Relaxed structures: Im-3m W(100) on I-42d CuAlTe2(001)

4 cells of W(100) on 1 of CuAlTe2(001), with [010] along [100]; the film is strained by −4.8% and −4.8% in the plane and +3.8% along its normal. The learned potential PET-MAD placed the film on the substrate, for up to three pairs of terminations. DFT then relaxed up to 6 Å on each side of the interface, with the rest of the substrate held and the rest of the film rigid, and the same atoms of each slab alone.

The interface (Al7Cu7Te14W32), relaxed in r2SCAN+rVV10:
60
Lattice="6.0173 0 0 0 6.0173 0 0 0 48" pbc="T T F"
Te 4.414 4.869 7.143
Cu 3.63 3.642 9.141
Al 5.474 5.573 9.235
Te 4.419 1.603 10.504
Te 1.518 4.511 10.462
Al 0.026 3.001 12.009
Cu 2.993 6.016 11.961
Te 1.504 1.451 13.491
Te 4.513 4.566 13.491
Cu 0 0 14.986
Al 3.009 3.009 14.986
Te 4.566 1.504 16.481
Te 1.451 4.513 16.481
Al 3.009 0 17.976
Cu 0 3.009 17.976
Te 1.504 1.558 19.471
Te 4.513 4.459 19.471
Al 0 0 20.966
Cu 3.009 3.009 20.966
Te 4.459 1.504 22.461
Te 1.558 4.513 22.461
Cu 2.987 0.011 24.017
Al 5.991 3.031 23.967
Te 1.823 1.867 25.389
Te 4.252 4.223 25.497
Te 1.159 5.371 27.553
Al 4.235 2.562 27.873
Cu 1.19 2.312 27.989
W 5.598 0.8 29.445
W 2.815 0.804 29.462
W 2.693 4.012 29.534
W 5.739 4.013 29.552
W 1.202 2.373 31.039
W 4.209 2.408 31.132
W 1.201 5.404 31.198
W 4.207 5.404 31.192
W 2.707 0.903 32.776
W 5.713 0.903 32.777
W 2.704 3.884 32.79
W 5.718 3.885 32.789
W 1.202 2.391 34.43
W 4.211 2.396 34.443
W 1.201 5.4 34.436
W 4.209 5.407 34.433
W 2.706 0.889 36.091
W 5.715 0.889 36.091
W 2.706 3.898 36.091
W 5.715 3.898 36.091
W 1.202 2.393 37.72
W 4.21 2.393 37.72
W 1.202 5.402 37.72
W 4.21 5.402 37.72
W 2.71 0.89 39.384
W 5.718 0.89 39.384
W 2.71 3.899 39.384
W 5.718 3.899 39.384
W 1.209 2.393 40.927
W 4.218 2.393 40.927
W 1.209 5.402 40.927
W 4.218 5.402 40.927

The strained slab of Im-3m W(100) alone (W32), relaxed in r2SCAN+rVV10:
32
Lattice="6.0173 0 0 0 6.0173 0 0 0 25.6" pbc="T T F"
W 2.695 0.824 7.094
W 6.012 1.133 7.094
W 5.702 3.834 7.094
W 3.002 4.142 7.094
W 1.365 2.504 8.695
W 4.332 2.463 8.695
W 1.323 5.472 8.695
W 4.373 5.513 8.695
W 2.842 0.973 10.343
W 5.863 0.985 10.343
W 2.854 3.994 10.343
W 5.851 3.982 10.343
W 1.344 2.484 11.993
W 4.353 2.483 11.993
W 1.344 5.492 11.993
W 4.353 5.492 11.993
W 2.849 0.979 13.645
W 5.857 0.979 13.645
W 2.849 3.988 13.645
W 5.857 3.988 13.645
W 1.344 2.483 15.275
W 4.353 2.483 15.275
W 1.344 5.492 15.275
W 4.353 5.492 15.275
W 2.852 0.98 16.938
W 5.861 0.98 16.938
W 2.852 3.989 16.938
W 5.861 3.989 16.938
W 1.352 2.483 18.482
W 4.361 2.483 18.482
W 1.352 5.492 18.482
W 4.361 5.492 18.482
